Relaxed structures from a DFT study of these cases:
- the reaction Hf(NH2)2* + F* + NH3(g) → Hf(NH2)3* + HF(g) at a top Hf atom (originally bonded to already come out onto the surface, 6.3 Å from its site, and has 6 F) on fluorinated monoclinic HfO2(-111), with 18.3 F per nm²
- the reaction Hf(NH2)3* + F* → Hf vacancy + HfF(NH2)3(g) at a top Hf atom (originally bonded to already come out onto the surface, 6.3 Å from its site, and has 6 F) on fluorinated monoclinic HfO2(-111), with 18.3 F per nm²
- the reaction Hf* + 4 F* → Hf vacancy + HfF4(g) at a top Hf atom (originally bonded to already come out onto the surface, 6.3 Å from its site, and has 6 F) on fluorinated monoclinic HfO2(-111), with 18.3 F per nm²
- the reaction Hf* + 4 F* + 3 NH3(g) → Hf vacancy + HfF(NH2)3(g) + 3 HF(g) at a top Hf atom (originally bonded to already come out onto the surface, 6.3 Å from its site, and has 6 F) on fluorinated monoclinic HfO2(-111), with 18.3 F per nm²
- a top Hf atom (originally bonded to already come out onto the surface, 6.3 Å from its site, and has 6 F) carrying 2 NH2 (the surface has 2 F fewer) on fluorinated monoclinic HfO2(-111), with 18.3 F per nm²
- a top Hf atom (originally bonded to already come out onto the surface, 6.3 Å from its site, and has 6 F) carrying 3 NH2 (the surface has 3 F fewer) on fluorinated monoclinic HfO2(-111), with 18.3 F per nm²

They can include metastable forms and reference structures, such as a clean host or a free molecule. Learned potentials proposed many of the starting structures, and made any amorphous part.

A slab (F45H6Hf36N3O48), relaxed in r2SCAN+rVV10 with the first 48 atoms held:
138
Lattice="11.8704 0 0 -4.9449 11.0328 0 0 0 30" pbc="T T F"
F 9.338 1.95 6.002
F 3.736 5.632 6
F -1.868 9.308 6
F 6.496 1.331 6.55
F 0.893 5.012 6.549
F 7.156 8.689 6.55
F 2.478 2.904 6.79
F 8.741 6.584 6.793
F 3.136 10.257 6.793
F -0.059 2.375 6.91
F 6.208 6.051 6.912
F 0.603 9.726 6.913
F 7.902 3.656 7.112
F 2.297 7.333 7.113
F -3.308 11.009 7.113
F 10.588 0.273 7.436
F 4.982 3.952 7.436
F -0.624 7.63 7.437
O 4.238 0.622 7.831
Hf 9.644 2.478 7.787
O -1.368 4.301 7.831
Hf 4.039 6.155 7.787
O 4.898 7.978 7.832
Hf -1.566 9.832 7.787
Hf 6.326 0.195 8.047
Hf 0.721 3.875 8.045
Hf 6.986 7.552 8.046
Hf 3.796 2.488 8.232
Hf -1.809 6.166 8.234
Hf 4.457 9.844 8.233
F 8.348 0.873 8.5
F 2.743 4.551 8.499
F -2.862 8.229 8.502
Hf 0.484 0.349 8.714
Hf 6.749 4.027 8.713
Hf 1.143 7.705 8.713
F 1.806 2.053 8.871
O 5.873 2.157 8.941
F 8.072 5.729 8.873
O 0.267 5.835 8.941
F 2.467 9.407 8.875
O 6.533 9.512 8.942
O -0.677 2.062 9.205
O 5.588 5.74 9.205
O -0.017 9.419 9.206
O 8.494 3.226 9.455
O 2.889 6.904 9.455
O -2.716 10.583 9.456
O 3.815 2.922 10.175
O -1.787 6.583 10.167
O 4.47 10.265 10.17
O 6.604 0.212 10.491
O 1.001 3.884 10.495
O 7.263 7.56 10.476
O 0.21 0.248 10.819
O 6.478 3.93 10.82
O 0.867 7.598 10.818
Hf 5.494 1.986 11.109
Hf -0.088 5.638 11.088
Hf 6.157 9.334 11.096
O 4.861 7.776 11.25
O 4.204 0.424 11.258
Hf -0.287 2.309 11.321
O -1.397 4.096 11.292
Hf 5.959 5.994 11.282
Hf 0.371 9.679 11.302
O 9.621 1.684 11.53
Hf 8.538 3.466 11.519
O 4.02 5.364 11.533
Hf 2.921 7.15 11.513
O -1.573 9.038 11.55
Hf -2.678 10.841 11.505
Hf 8.361 0.114 11.713
Hf 2.756 3.786 11.743
Hf -2.855 7.48 11.682
O 1.783 1.845 11.957
O 8.022 5.532 11.97
O 2.405 9.204 11.98
O -3.969 9.255 12.339
O 7.238 1.912 12.355
O 1.639 5.57 12.369
O -1.175 6.511 12.624
O 5.124 10.211 12.642
O 4.447 2.865 12.669
O 5.993 6.274 13.341
O -0.271 2.51 13.353
O 0.42 10.019 13.354
O 3.289 7.423 13.597
O -2.355 11.024 13.618
O 8.8 3.709 13.67
O -3.215 7.293 13.82
O 3.05 10.951 13.83
O 2.335 3.602 13.897
F 0.803 7.438 13.895
Hf 7.723 5.462 14.039
Hf 1.424 1.75 14.1
Hf 2.128 9.13 14.088
F -4.787 11.019 14.139
F 6.383 3.727 14.19
F -0.143 4.879 14.371
F 5.501 1.337 14.497
F 6.175 8.649 14.466
Hf 7.625 1.93 14.626
Hf -1.162 6.931 14.554
Hf -3.566 9.254 14.606
Hf 5.056 10.639 14.632
Hf 4.361 3.301 14.671
Hf 1.912 5.616 14.702
O 9.643 1.499 14.9
O 3.972 5.223 14.875
O -1.524 8.824 14.883
Hf 4.834 7.023 15.05
Hf -0.741 10.694 15.075
Hf -1.426 3.349 15.309
F 3.207 1.742 15.366
F -2.421 5.532 15.395
F 3.861 9.146 15.392
F 6.634 5.886 15.689
F 0.978 9.489 15.697
N 0.369 2.137 15.924
F 2.659 7.095 15.883
F -2.861 10.641 15.94
F 0.175 6.587 15.999
F 7.349 0.767 16.149
N 8.339 3.237 16.205
F 8.021 8.223 16.185
F 1.814 4.504 16.27
F 6.027 10.481 16.311
H 0.056 1.3 16.419
F 5.246 3.159 16.373
H 7.847 4.074 16.51
H 0.923 2.66 16.597
F 4.485 0.097 16.888
F 5.062 7.398 16.884
H 8.377 2.664 17.045
N -1.079 3.992 17.199
H -0.19 4.036 17.678
H -1.746 4.531 17.735

A slab (F45H6Hf36N3O48), relaxed in r2SCAN+rVV10 with the first 48 atoms held:
138
Lattice="11.8704 0 0 -4.9449 11.0328 0 0 0 30" pbc="T T F"
F 9.338 1.95 6.002
F 3.736 5.632 6
F -1.868 9.308 6
F 6.496 1.331 6.55
F 0.893 5.012 6.549
F 7.156 8.689 6.55
F 2.478 2.904 6.79
F 8.741 6.584 6.793
F 3.136 10.257 6.793
F -0.059 2.375 6.91
F 6.208 6.051 6.912
F 0.603 9.726 6.913
F 7.902 3.656 7.112
F 2.297 7.333 7.113
F -3.308 11.009 7.113
F 10.588 0.273 7.436
F 4.982 3.952 7.436
F -0.624 7.63 7.437
O 4.238 0.622 7.831
Hf 9.644 2.478 7.787
O -1.368 4.301 7.831
Hf 4.039 6.155 7.787
O 4.898 7.978 7.832
Hf -1.566 9.832 7.787
Hf 6.326 0.195 8.047
Hf 0.721 3.875 8.045
Hf 6.986 7.552 8.046
Hf 3.796 2.488 8.232
Hf -1.809 6.166 8.234
Hf 4.457 9.844 8.233
F 8.348 0.873 8.5
F 2.743 4.551 8.499
F -2.862 8.229 8.502
Hf 0.484 0.349 8.714
Hf 6.749 4.027 8.713
Hf 1.143 7.705 8.713
F 1.806 2.053 8.871
O 5.873 2.157 8.941
F 8.072 5.729 8.873
O 0.267 5.835 8.941
F 2.467 9.407 8.875
O 6.533 9.512 8.942
O -0.677 2.062 9.205
O 5.588 5.74 9.205
O -0.017 9.419 9.206
O 8.494 3.226 9.455
O 2.889 6.904 9.455
O -2.716 10.583 9.456
O 3.815 2.922 10.175
O -1.787 6.583 10.167
O 4.47 10.265 10.17
O 6.604 0.211 10.491
O 1.001 3.884 10.495
O 7.263 7.56 10.476
O 0.21 0.248 10.819
O 6.479 3.93 10.821
O 0.867 7.598 10.819
Hf 5.494 1.986 11.109
Hf -0.088 5.638 11.088
Hf 6.157 9.334 11.096
O 4.861 7.776 11.249
O 4.205 0.424 11.259
Hf -0.287 2.309 11.32
O -1.397 4.096 11.291
Hf 5.959 5.994 11.282
Hf 0.371 9.679 11.302
O 9.621 1.684 11.529
Hf 8.538 3.466 11.519
O 4.019 5.364 11.533
Hf 2.921 7.15 11.512
Hf -2.678 10.841 11.504
O -1.573 9.038 11.55
Hf 8.36 0.114 11.713
Hf 2.756 3.786 11.743
Hf -2.855 7.48 11.683
O 1.784 1.845 11.957
O 8.022 5.532 11.97
O 2.405 9.204 11.98
O -3.969 9.255 12.339
O 7.237 1.911 12.355
O 1.639 5.57 12.37
O -1.175 6.512 12.625
O 5.124 10.21 12.642
O 4.447 2.866 12.669
O 5.992 6.274 13.34
O -0.27 2.512 13.352
O 0.42 10.017 13.355
O 3.29 7.423 13.595
O -2.354 11.025 13.618
O 8.799 3.709 13.67
O -3.216 7.294 13.82
O 3.05 10.95 13.831
O 2.335 3.602 13.897
F 0.802 7.436 13.897
Hf 7.723 5.462 14.039
Hf 1.425 1.75 14.1
Hf 2.128 9.128 14.09
F -4.788 11.02 14.136
F 6.382 3.727 14.19
F -0.144 4.88 14.374
F 5.501 1.338 14.496
F 6.176 8.649 14.467
Hf 7.624 1.93 14.626
Hf -1.164 6.932 14.556
Hf -3.567 9.254 14.607
Hf 5.056 10.64 14.631
Hf 4.361 3.302 14.67
Hf 1.911 5.616 14.701
O 9.642 1.499 14.899
O 3.97 5.224 14.877
O -1.525 8.825 14.884
Hf 4.835 7.023 15.048
Hf -0.741 10.694 15.074
Hf -1.427 3.348 15.31
F 3.207 1.742 15.365
F -2.423 5.531 15.396
F 3.863 9.146 15.392
F 6.633 5.888 15.689
F 0.978 9.49 15.698
N 0.371 2.138 15.922
F 2.65 7.101 15.878
F -2.866 10.644 15.939
F 0.166 6.589 16.004
F 7.348 0.768 16.149
N 8.336 3.237 16.204
F 8.021 8.222 16.186
F 1.81 4.507 16.271
F 6.027 10.487 16.311
H 0.059 1.3 16.418
F 5.245 3.159 16.373
H 7.846 4.074 16.51
H 0.925 2.66 16.595
F 4.48 0.094 16.888
F 5.057 7.395 16.884
H 8.374 2.663 17.044
N -1.084 3.979 17.204
H -0.195 4.02 17.684
H -1.752 4.512 17.745

A slab (F45H6Hf36N3O48), relaxed in r2SCAN+rVV10 with the first 48 atoms held:
138
Lattice="11.8704 0 0 -4.9449 11.0328 0 0 0 30" pbc="T T F"
F 9.338 1.95 6.002
F 3.736 5.632 6
F -1.868 9.308 6
F 6.496 1.331 6.55
F 0.893 5.012 6.549
F 7.156 8.689 6.55
F 2.478 2.904 6.79
F 8.741 6.584 6.793
F 3.136 10.257 6.793
F -0.059 2.375 6.91
F 6.208 6.051 6.912
F 0.603 9.726 6.913
F 7.902 3.656 7.112
F 2.297 7.333 7.113
F -3.308 11.009 7.113
F 10.588 0.273 7.436
F 4.982 3.952 7.436
F -0.624 7.63 7.437
O 4.238 0.622 7.831
Hf 9.644 2.478 7.787
O -1.368 4.301 7.831
Hf 4.039 6.155 7.787
O 4.898 7.978 7.832
Hf -1.566 9.832 7.787
Hf 6.326 0.195 8.047
Hf 0.721 3.875 8.045
Hf 6.986 7.552 8.046
Hf 3.796 2.488 8.232
Hf -1.809 6.166 8.234
Hf 4.457 9.844 8.233
F 8.348 0.873 8.5
F 2.743 4.551 8.499
F -2.862 8.229 8.502
Hf 0.484 0.349 8.714
Hf 6.749 4.027 8.713
Hf 1.143 7.705 8.713
F 1.806 2.053 8.871
O 5.873 2.157 8.941
F 8.072 5.729 8.873
O 0.267 5.835 8.941
F 2.467 9.407 8.875
O 6.533 9.512 8.942
O -0.677 2.062 9.205
O 5.588 5.74 9.205
O -0.017 9.419 9.206
O 8.494 3.226 9.455
O 2.889 6.904 9.455
O -2.716 10.583 9.456
O 3.815 2.922 10.175
O -1.787 6.583 10.167
O 4.47 10.265 10.17
O 6.604 0.212 10.491
O 1.001 3.884 10.495
O 7.262 7.559 10.475
O 0.21 0.249 10.819
O 6.478 3.93 10.82
O 0.868 7.598 10.819
Hf 5.494 1.986 11.11
Hf -0.088 5.638 11.087
Hf 6.157 9.334 11.096
O 4.861 7.776 11.25
O 4.204 0.424 11.258
Hf -0.287 2.309 11.321
O -1.397 4.095 11.291
Hf 5.959 5.993 11.282
Hf 0.371 9.679 11.302
O 9.621 1.684 11.53
Hf 8.538 3.466 11.519
O 4.019 5.364 11.532
Hf 2.921 7.15 11.512
Hf -2.678 10.841 11.505
O -1.573 9.039 11.55
Hf 8.36 0.114 11.713
Hf 2.756 3.786 11.743
Hf -2.855 7.48 11.682
O 1.783 1.845 11.958
O 8.022 5.532 11.97
O 2.405 9.204 11.98
O -3.97 9.256 12.338
O 7.238 1.912 12.355
O 1.639 5.569 12.37
O -1.175 6.512 12.623
O 5.124 10.211 12.641
O 4.448 2.866 12.67
O 5.992 6.271 13.34
O -0.271 2.51 13.354
O 0.42 10.019 13.354
O 3.289 7.423 13.596
O -2.355 11.024 13.618
O 8.8 3.708 13.671
O -3.216 7.294 13.817
O 3.05 10.951 13.831
O 2.335 3.602 13.898
F 0.802 7.438 13.893
Hf 7.723 5.462 14.038
Hf 1.423 1.75 14.101
Hf 2.127 9.129 14.088
F -4.787 11.019 14.137
F 6.384 3.725 14.194
F -0.144 4.88 14.371
F 5.502 1.338 14.498
F 6.176 8.646 14.462
Hf 7.626 1.929 14.628
Hf -1.163 6.932 14.553
Hf -3.567 9.254 14.605
Hf 5.057 10.638 14.63
Hf 4.361 3.301 14.671
Hf 1.911 5.617 14.701
O 9.644 1.497 14.904
O 3.97 5.223 14.875
O -1.524 8.825 14.882
Hf 4.835 7.023 15.048
Hf -0.742 10.694 15.075
Hf -1.426 3.35 15.311
F 3.207 1.741 15.366
F -2.424 5.534 15.393
F 3.862 9.146 15.391
F 6.634 5.886 15.689
F 0.978 9.489 15.697
N 0.369 2.138 15.925
F 2.655 7.097 15.881
F -2.863 10.641 15.94
F 0.174 6.59 15.998
F 7.349 0.768 16.151
N 8.342 3.236 16.208
F 8.023 8.22 16.184
F 1.811 4.506 16.271
F 6.031 10.47 16.307
H 0.057 1.301 16.423
F 5.244 3.16 16.375
H 7.851 4.073 16.514
H 0.92 2.664 16.597
F 4.482 0.094 16.889
F 5.06 7.396 16.883
H 8.38 2.662 17.047
N -1.075 4.005 17.195
H -0.18 4.077 17.66
H -1.746 4.536 17.735

A slab (F45H6Hf36N3O48), relaxed in r2SCAN+rVV10 with the first 48 atoms held:
138
Lattice="11.8704 0 0 -4.9449 11.0328 0 0 0 30" pbc="T T F"
F 9.338 1.95 6.002
F 3.736 5.632 6
F -1.868 9.308 6
F 6.496 1.331 6.55
F 0.893 5.012 6.549
F 7.156 8.689 6.55
F 2.478 2.904 6.79
F 8.741 6.584 6.793
F 3.136 10.257 6.793
F -0.059 2.375 6.91
F 6.208 6.051 6.912
F 0.603 9.726 6.913
F 7.902 3.656 7.112
F 2.297 7.333 7.113
F -3.308 11.009 7.113
F 10.588 0.273 7.436
F 4.982 3.952 7.436
F -0.624 7.63 7.437
O 4.238 0.622 7.831
Hf 9.644 2.478 7.787
O -1.368 4.301 7.831
Hf 4.039 6.155 7.787
O 4.898 7.978 7.832
Hf -1.566 9.832 7.787
Hf 6.326 0.195 8.047
Hf 0.721 3.875 8.045
Hf 6.986 7.552 8.046
Hf 3.796 2.488 8.232
Hf -1.809 6.166 8.234
Hf 4.457 9.844 8.233
F 8.348 0.873 8.5
F 2.743 4.551 8.499
F -2.862 8.229 8.502
Hf 0.484 0.349 8.714
Hf 6.749 4.027 8.713
Hf 1.143 7.705 8.713
F 1.806 2.053 8.871
O 5.873 2.157 8.941
F 8.072 5.729 8.873
O 0.267 5.835 8.941
F 2.467 9.407 8.875
O 6.533 9.512 8.942
O -0.677 2.062 9.205
O 5.588 5.74 9.205
O -0.017 9.419 9.206
O 8.494 3.226 9.455
O 2.889 6.904 9.455
O -2.716 10.583 9.456
O 3.812 2.93 10.185
O -1.784 6.568 10.172
O 4.471 10.27 10.167
O 6.587 0.21 10.466
O 1.009 3.879 10.531
O 7.274 7.568 10.465
O 0.216 0.243 10.814
O 6.48 3.937 10.818
O 0.871 7.595 10.826
Hf 5.468 1.991 11.107
Hf -0.074 5.636 11.112
Hf 6.167 9.328 11.088
O 4.869 7.783 11.219
O 4.199 0.42 11.278
Hf -0.274 2.289 11.318
O -1.384 4.086 11.345
Hf 5.965 5.997 11.279
Hf 0.356 9.677 11.302
O 9.586 1.688 11.503
Hf 8.541 3.487 11.494
O 4.035 5.36 11.532
Hf 2.934 7.138 11.517
Hf -2.686 10.849 11.52
O -1.584 9.042 11.557
Hf 8.343 0.111 11.674
Hf -2.849 7.47 11.686
Hf 2.765 3.771 11.795
O 1.85 1.838 11.965
O 8.022 5.551 11.975
O 2.384 9.23 11.976
O 7.205 1.895 12.312
O 1.677 5.572 12.382
O -4 9.25 12.365
O -1.175 6.518 12.626
O 5.126 10.242 12.639
O 4.479 2.855 12.726
O -0.289 2.175 13.291
O 5.977 6.293 13.339
O 0.406 10.029 13.376
O 3.389 7.546 13.544
O 8.589 3.677 13.637
O -2.429 10.956 13.66
O -3.215 7.275 13.821
O 3.026 10.995 13.877
O 2.284 3.536 13.966
F 0.815 7.416 13.959
Hf 7.68 5.471 14.069
Hf 2.113 9.096 14.075
Hf 1.333 1.704 14.162
F -0.094 4.9 14.285
Hf 7.749 2.029 14.427
F 6.336 3.755 14.426
F -4.782 10.909 14.543
Hf -1.192 6.756 14.595
F 6.108 8.69 14.569
Hf -3.48 9.193 14.596
Hf 5.016 10.627 14.597
F 5.693 1.343 14.728
Hf 4.325 3.282 14.752
O 3.91 5.216 14.817
Hf 1.81 5.522 14.792
O 9.631 1.511 14.908
O -1.454 8.719 14.915
Hf 4.787 7.006 15.038
Hf -0.722 10.635 15.119
F 3.269 1.622 15.321
F 3.795 9.22 15.436
F 9.296 5.531 15.455
F 6.572 5.943 15.705
F 1.076 9.575 15.736
F 2.612 7.12 15.799
F -2.702 10.523 16.031
F 0.167 6.471 16.057
N 0.486 2.004 16.193
F 7.944 8.295 16.218
F 1.853 4.462 16.388
N 7.911 2.465 16.575
H 0.875 2.876 16.564
F 4.955 3.255 16.564
F 5.489 10.902 16.592
H 0.918 1.274 16.766
F 4.607 0.122 16.91
Hf 10.196 2.08 16.901
H 7.601 3.383 16.892
F 4.953 7.43 16.88
H 7.335 1.839 17.142
F -1.408 3.925 17.228
N 10.198 1.411 18.782
H 10.179 0.443 19.073
H 10.202 2.006 19.601

A slab (F45H6Hf36N3O48), relaxed in r2SCAN+rVV10 with the first 48 atoms held:
138
Lattice="11.8704 0 0 -4.9449 11.0328 0 0 0 30" pbc="T T F"
F 9.338 1.95 6.002
F 3.736 5.632 6
F -1.868 9.308 6
F 6.496 1.331 6.55
F 0.893 5.012 6.549
F 7.156 8.689 6.55
F 2.478 2.904 6.79
F 8.741 6.584 6.793
F 3.136 10.257 6.793
F -0.059 2.375 6.91
F 6.208 6.051 6.912
F 0.603 9.726 6.913
F 7.902 3.656 7.112
F 2.297 7.333 7.113
F -3.308 11.009 7.113
F 10.588 0.273 7.436
F 4.982 3.952 7.436
F -0.624 7.63 7.437
O 4.238 0.622 7.831
Hf 9.644 2.478 7.787
O -1.368 4.301 7.831
Hf 4.039 6.155 7.787
O 4.898 7.978 7.832
Hf -1.566 9.832 7.787
Hf 6.326 0.195 8.047
Hf 0.721 3.875 8.045
Hf 6.986 7.552 8.046
Hf 3.796 2.488 8.232
Hf -1.809 6.166 8.234
Hf 4.457 9.844 8.233
F 8.348 0.873 8.5
F 2.743 4.551 8.499
F -2.862 8.229 8.502
Hf 0.484 0.349 8.714
Hf 6.749 4.027 8.713
Hf 1.143 7.705 8.713
F 1.806 2.053 8.871
O 5.873 2.157 8.941
F 8.072 5.729 8.873
O 0.267 5.835 8.941
F 2.467 9.407 8.875
O 6.533 9.512 8.942
O -0.677 2.062 9.205
O 5.588 5.74 9.205
O -0.017 9.419 9.206
O 8.494 3.226 9.455
O 2.889 6.904 9.455
O -2.716 10.583 9.456
O 3.787 2.907 10.188
O -1.796 6.568 10.176
O 4.482 10.302 10.161
O 6.588 0.207 10.477
O 1.005 3.859 10.517
O 7.272 7.557 10.478
O 0.214 0.259 10.803
O 6.482 3.946 10.814
O 0.872 7.61 10.822
Hf 5.463 2 11.111
Hf -0.08 5.649 11.115
Hf 6.15 9.318 11.085
Hf -0.272 2.304 11.248
O 4.864 7.774 11.199
O 4.194 0.418 11.278
O -1.369 4.081 11.33
Hf 5.968 5.992 11.292
Hf 0.369 9.68 11.296
Hf 8.541 3.504 11.521
O 4.029 5.354 11.535
Hf 2.925 7.133 11.503
O -1.583 9.037 11.547
Hf -2.678 10.829 11.496
O 9.657 1.696 11.593
Hf 8.357 0.126 11.697
Hf -2.86 7.464 11.718
Hf 2.774 3.783 11.828
O 8.019 5.544 12.01
O 2.422 9.24 11.964
O 1.753 1.817 12.051
O 7.234 1.914 12.276
O 1.657 5.58 12.338
O -3.991 9.271 12.329
O -1.182 6.538 12.631
O 5.111 10.186 12.632
O 4.467 2.855 12.699
O 5.969 6.301 13.342
F -0.224 2.449 13.366
O 0.449 10.003 13.359
O 3.361 7.477 13.518
O 8.71 3.667 13.619
O -2.322 10.907 13.636
O 8.049 0.033 13.886
O -3.239 7.333 13.877
O 2.316 3.602 13.963
F 0.819 7.454 13.972
Hf 2.184 9.112 14.048
Hf 7.656 5.388 14.114
Hf 1.505 1.625 14.191
F -0.083 4.976 14.311
Hf 7.683 2.108 14.445
O 0.202 0.037 14.464
F 6.197 8.712 14.52
Hf -3.518 9.308 14.531
F 5.689 1.3 14.618
O 6.441 3.771 14.559
Hf -1.21 6.822 14.604
Hf 5.16 10.71 14.595
Hf 4.492 3.377 14.775
Hf 1.832 5.557 14.816
F 9.773 1.628 14.854
O 3.941 5.272 14.933
Hf 4.806 7.056 14.994
O -1.508 8.784 15.033
F 3.374 1.638 15.146
Hf -0.616 10.644 15.089
F 3.912 9.173 15.262
F 9.324 5.54 15.467
F 6.659 6.19 15.718
F 1.159 9.61 15.713
F 2.621 7.2 15.799
F -2.671 10.795 16.023
F 0.111 6.568 16.089
N 0.824 2.012 16.244
F 7.723 1.873 16.337
H -0.085 2.479 16.285
F 1.785 4.581 16.442
N 7.734 8.958 16.589
H 1.431 2.67 16.738
F 4.677 3.157 16.654
F 5.042 7.636 16.839
H 6.99 8.293 16.788
N 5.446 10.626 16.804
F 4.612 0.104 16.894
H 5.172 9.702 17.142
H -3.352 8.699 17.187
H 9.765 0.252 17.272
Hf 0.575 0.111 17.393
F -0.332 1.171 18.691
F -3.174 10.513 18.72

A slab (F45H6Hf36N3O48), relaxed in r2SCAN+rVV10 with the first 48 atoms held:
138
Lattice="11.8704 0 0 -4.9449 11.0328 0 0 0 30" pbc="T T F"
F 9.338 1.95 6.002
F 3.736 5.632 6
F -1.868 9.308 6
F 6.496 1.331 6.55
F 0.893 5.012 6.549
F 7.156 8.689 6.55
F 2.478 2.904 6.79
F 8.741 6.584 6.793
F 3.136 10.257 6.793
F -0.059 2.375 6.91
F 6.208 6.051 6.912
F 0.603 9.726 6.913
F 7.902 3.656 7.112
F 2.297 7.333 7.113
F -3.308 11.009 7.113
F 10.588 0.273 7.436
F 4.982 3.952 7.436
F -0.624 7.63 7.437
O 4.238 0.622 7.831
Hf 9.644 2.478 7.787
O -1.368 4.301 7.831
Hf 4.039 6.155 7.787
O 4.898 7.978 7.832
Hf -1.566 9.832 7.787
Hf 6.326 0.195 8.047
Hf 0.721 3.875 8.045
Hf 6.986 7.552 8.046
Hf 3.796 2.488 8.232
Hf -1.809 6.166 8.234
Hf 4.457 9.844 8.233
F 8.348 0.873 8.5
F 2.743 4.551 8.499
F -2.862 8.229 8.502
Hf 0.484 0.349 8.714
Hf 6.749 4.027 8.713
Hf 1.143 7.705 8.713
F 1.806 2.053 8.871
O 5.873 2.157 8.941
F 8.072 5.729 8.873
O 0.267 5.835 8.941
F 2.467 9.407 8.875
O 6.533 9.512 8.942
O -0.677 2.062 9.205
O 5.588 5.74 9.205
O -0.017 9.419 9.206
O 8.494 3.226 9.455
O 2.889 6.904 9.455
O -2.716 10.583 9.456
O 3.783 2.909 10.191
O -1.791 6.569 10.175
O 4.483 10.304 10.157
O 6.583 0.207 10.469
O 1.008 3.858 10.528
O 7.273 7.556 10.469
O 0.214 0.259 10.802
O 6.48 3.947 10.814
O 0.873 7.608 10.822
Hf 5.458 2.002 11.111
Hf -0.076 5.648 11.117
Hf 6.154 9.315 11.073
O 4.866 7.774 11.185
O 4.196 0.417 11.279
Hf -0.273 2.301 11.257
O -1.369 4.082 11.324
Hf 5.966 5.992 11.292
Hf 0.369 9.676 11.296
Hf 8.542 3.506 11.517
O 4.028 5.356 11.543
Hf 2.929 7.139 11.509
O -1.581 9.037 11.548
Hf -2.679 10.832 11.497
O 9.656 1.695 11.599
Hf 8.345 0.124 11.684
Hf -2.86 7.464 11.711
Hf 2.77 3.781 11.839
O 8.021 5.549 12.003
O 2.414 9.243 11.965
O 1.75 1.811 12.069
O 7.229 1.913 12.267
O -3.987 9.263 12.319
O 1.662 5.586 12.35
O -1.182 6.539 12.628
O 5.102 10.182 12.612
O 4.46 2.852 12.703
O 5.971 6.304 13.34
F -0.211 2.488 13.369
O 0.45 9.994 13.363
O 3.404 7.529 13.515
O 8.703 3.675 13.611
O -2.301 10.9 13.628
O 8.039 0.027 13.874
O -3.236 7.341 13.877
O 2.305 3.596 13.977
F 0.826 7.451 13.973
Hf 7.653 5.391 14.108
Hf 2.198 9.115 14.069
Hf 1.489 1.613 14.217
O 0.202 0.023 14.324
F -0.093 4.974 14.309
Hf 7.675 2.114 14.433
O 6.429 3.778 14.537
F 6.202 8.713 14.527
Hf -3.527 9.317 14.518
Hf 5.155 10.707 14.544
F 5.679 1.298 14.622
Hf -1.208 6.825 14.597
F 9.756 1.633 14.774
Hf 4.483 3.381 14.778
Hf 1.815 5.539 14.839
O 3.925 5.278 14.93
Hf 4.81 7.061 15.008
O -1.518 8.783 15.047
Hf -0.621 10.639 15.06
F 3.359 1.646 15.169
F 3.93 9.222 15.325
F 9.33 5.545 15.463
F 6.68 6.201 15.716
F 1.146 9.607 15.717
F 2.608 7.215 15.775
F -2.697 10.8 15.967
F 0.113 6.555 16.09
H -0.28 2.318 16.2
N 0.665 1.935 16.271
F 7.723 1.936 16.324
F 1.762 4.539 16.452
F 5.615 10.772 16.516
F 4.702 3.165 16.655
N 7.73 8.996 16.654
H 1.193 2.661 16.759
F 4.591 0.079 16.892
F 5.028 7.572 16.852
H 6.93 8.392 16.852
H -3.35 8.597 17.161
Hf 0.638 0.052 17.495
H 3.212 0.257 18.336
N 2.246 0.259 18.648
F 11.385 0.247 18.995
H 2.216 0.427 19.646
